Relaxed surfaces of CsRbBa3IrTa3O13 (Amm2)

Miller indices refer to the conventional cell with roughly a = 5.7 Å, b = 5.7 Å, c = 39.4 Å. A slab's termination, or an adsorbate's site, needn't be the most stable one. Unless it was free, the lattice is the bulk crystal's, which may come from another functional.

A (215) slab (30 Ba, 10 Cs, 10 Ir, 130 O, 10 Rb and 30 Ta atoms), relaxed in r2SCAN+rVV10 with the first 90 atoms held:
220
Lattice="12.7586 0 0 0 20.7512 0 0 0 29.8394" pbc="T T F"
Ta 3.828 9.036 12.476
Ta 0 13.278 12.506
Ta 8.931 17.629 12.57
Cs 5.103 1.951 12.868
O 11.483 2.501 13.046
O 3.193 4.628 13.051
O 9.58 4.623 13.065
Ba 1.276 6.726 13.07
O 7.655 6.668 13.052
O 5.704 8.84 13.07
O 12.108 8.825 13.117
O 3.828 10.938 13.09
Ba 10.207 10.958 13.097
O 1.876 13.103 13.106
O 0 15.207 13.129
Ba 6.379 15.19 13.123
O 4.469 17.318 13.129
O 10.855 17.314 13.142
O 8.931 19.389 13.139
O 8.281 13.088 13.154
Rb 2.552 19.768 13.261
Ta 11.483 4.243 13.609
Ir 7.655 8.626 13.684
Ir 3.828 12.915 13.729
Ta 0 17.287 13.801
Cs 8.931 1.544 14.078
O 2.552 2.153 14.274
O 0.627 4.233 14.272
O 7.013 4.229 14.286
Ba 5.103 6.334 14.284
O 11.483 6.341 14.287
O 9.606 8.44 14.308
O 3.202 8.456 14.26
Ba 1.276 10.566 14.311
O 7.655 10.607 14.324
O 5.779 12.703 14.344
O 12.133 12.719 14.296
Ba 10.207 14.798 14.337
O 3.828 14.878 14.363
O 1.904 16.923 14.35
O 8.29 16.919 14.363
O 0 19.034 14.365
Rb 6.379 19.373 14.474
Ta 2.552 3.907 14.841
Ta 11.483 8.252 14.904
Ta 7.655 12.494 14.934
Ta 3.828 16.844 14.998
Cs 0 1.166 15.297
O 6.379 1.717 15.474
O 4.477 3.839 15.493
O 10.849 3.843 15.479
O 2.552 5.883 15.48
Ba 8.931 5.941 15.498
O 7.005 8.04 15.546
O 0.6 8.056 15.498
Ba 5.103 10.173 15.525
O 11.483 10.153 15.518
O 9.531 12.319 15.534
O 3.177 12.303 15.582
Ba 1.276 14.406 15.552
O 7.655 14.422 15.557
O 5.752 16.529 15.571
O 12.124 16.533 15.558
O 3.828 18.604 15.567
Rb 10.207 18.984 15.69
Ta 6.379 3.458 16.037
Ir 2.552 7.841 16.112
Ir 11.483 12.13 16.157
Ta 7.655 16.503 16.229
Cs 3.828 0.759 16.506
O 10.207 1.368 16.703
O 1.91 3.444 16.715
O 8.282 3.449 16.701
Ba 0 5.549 16.713
O 6.379 5.557 16.715
O 4.503 7.656 16.736
O 10.857 7.671 16.688
Ba 8.931 9.781 16.739
O 7.03 11.934 16.725
O 2.552 9.822 16.752
O 0.676 11.919 16.772
Ba 5.103 14.014 16.766
O 11.483 14.093 16.791
O 3.186 16.135 16.791
O 9.559 16.139 16.778
O 7.655 18.249 16.793
Rb 1.276 18.588 16.903
Ta 10.207 3.122 17.269
Ta 6.379 7.467 17.332
Ta 2.552 11.709 17.362
Cs 5.803 4.085 7.89
O 7.439 6.404 8.165
O 8.84 3.996 8.251
O 0.661 6.372 8.349
Ba 11.659 8.298 8.342
Ba 7.87 12.724 8.318
O 9.791 10.538 8.358
O 6.1 14.688 8.357
Ta 8.925 5.663 8.924
O 7.185 9.893 8.968
O 5.075 12.206 8.992
O 0.408 17.544 9.102
O 0.03 3.7 9.346
O 10.887 5.882 9.316
Ba 2.516 7.775 9.408
Ir 5.493 10.477 9.372
O 9.192 7.949 9.457
O 0.638 10.082 9.451
Ba 11.515 12.151 9.529
O 3.341 14.237 9.527
O 9.604 14.264 9.463
Ba 7.686 16.48 9.526
Rb 3.895 0.303 9.564
O 4.425 5.935 9.575
O 5.962 18.564 9.65
Ta 0.06 5.415 9.85
Ta 9.071 9.785 9.946
Ta 5.138 14.26 9.894
Cs 10.322 2.607 10.21
Ta 1.397 18.412 10.33
O 1.197 20.225 10.378
O 3.94 3.251 10.454
Ba 6.437 7.365 10.547
O 4.341 9.532 10.49
Ba 2.496 11.922 10.545
O 3.232 18.008 10.536
O 8.887 11.713 10.636
Ba 11.397 15.973 10.599
O 1.92 5.405 10.708
O 8.313 5.418 10.695
O 0.021 7.559 10.684
O 10.871 9.715 10.725
O 7.011 13.775 10.696
O 5.229 16.005 10.733
O 0.532 13.847 10.752
O 9.529 18.022 10.788
Rb 7.69 20.43 10.795
Ta 3.845 4.968 11.068
Ir 0.052 9.461 11.259
Ir 8.931 13.667 11.287
Ta 5.191 18.107 11.267
Cs 1.287 2.366 11.499
O 7.684 2.9 11.825
O 8.254 9.248 11.768
O 1.993 9.269 11.831
O 4.51 13.436 11.837
O 5.745 5.006 11.887
O 12.091 5.034 11.875
Ba 10.248 7.089 11.868
O 3.831 7.203 11.874
O 0.022 11.395 11.914
O 10.865 13.46 11.935
Ba 2.659 15.472 11.854
O 8.915 15.61 11.937
O 0.624 17.737 11.923
O 5.005 19.855 11.898
Rb 11.385 20.064 11.935
Ba 6.448 11.443 12.034
O 6.991 17.705 12.016
Ta 7.634 4.623 12.429
Ta 11.514 16.118 17.422
O 10.209 5.205 17.84
Ba 12.748 9.399 17.809
Cs 7.753 0.472 17.922
O 5.778 3.033 17.932
O 12.199 3.033 17.871
O 1.892 7.192 17.924
O 8.296 7.276 17.867
O 6.325 9.39 17.925
Ba 3.893 5.321 18.015
O 10.84 11.486 18.027
O 2.57 13.575 17.971
Ba 8.919 13.583 17.955
O 7.044 15.706 17.991
O 0.642 15.77 17.975
O 11.449 17.863 17.987
O 4.393 11.495 18.08
Rb 5.116 18.178 18.263
Ta 1.251 3.008 18.464
Ir 10.26 7.157 18.478
Ir 6.336 11.277 18.73
Ta 2.559 15.778 18.744
O 1.206 1.22 18.939
O 9.527 2.733 18.982
O 5.751 6.811 19.008
Ba 7.798 4.759 19.188
O 12.122 6.965 19.155
O 10.243 9.066 19.169
O 4.467 15.275 19.193
O 10.799 15.336 19.155
O 3.204 2.981 19.298
O 1.117 4.77 19.263
Ba 4.017 8.875 19.336
O 8.254 11.015 19.296
O 1.889 11.11 19.264
Ba 0.013 13.336 19.282
O 2.515 17.526 19.294
O 5.051 0.513 19.435
Cs 11.28 0.456 19.409
O 6.184 13.225 19.399
Ta 4.973 2.349 19.502
Ta 1.271 6.812 19.649
Rb 8.907 17.77 19.558
Ta 10.106 10.952 19.702
Ta 6.466 15.241 19.733
O 1.323 8.692 20.234
O 10.088 12.785 20.263
Ba 3.695 12.915 20.334
O 1.983 14.853 20.277
O 2.921 6.543 20.384
O 8.2 14.812 20.455
O 6.28 16.848 20.521
Ir 0.379 10.364 20.593
O 5.996 3.133 20.746
Cs 2.738 20.089 20.673
Ta 10.224 14.897 20.918
O 11.459 10.661 21.233
O 11.805 14.316 21.612
Rb 0.349 16.639 21.583
O 10.197 16.565 21.619
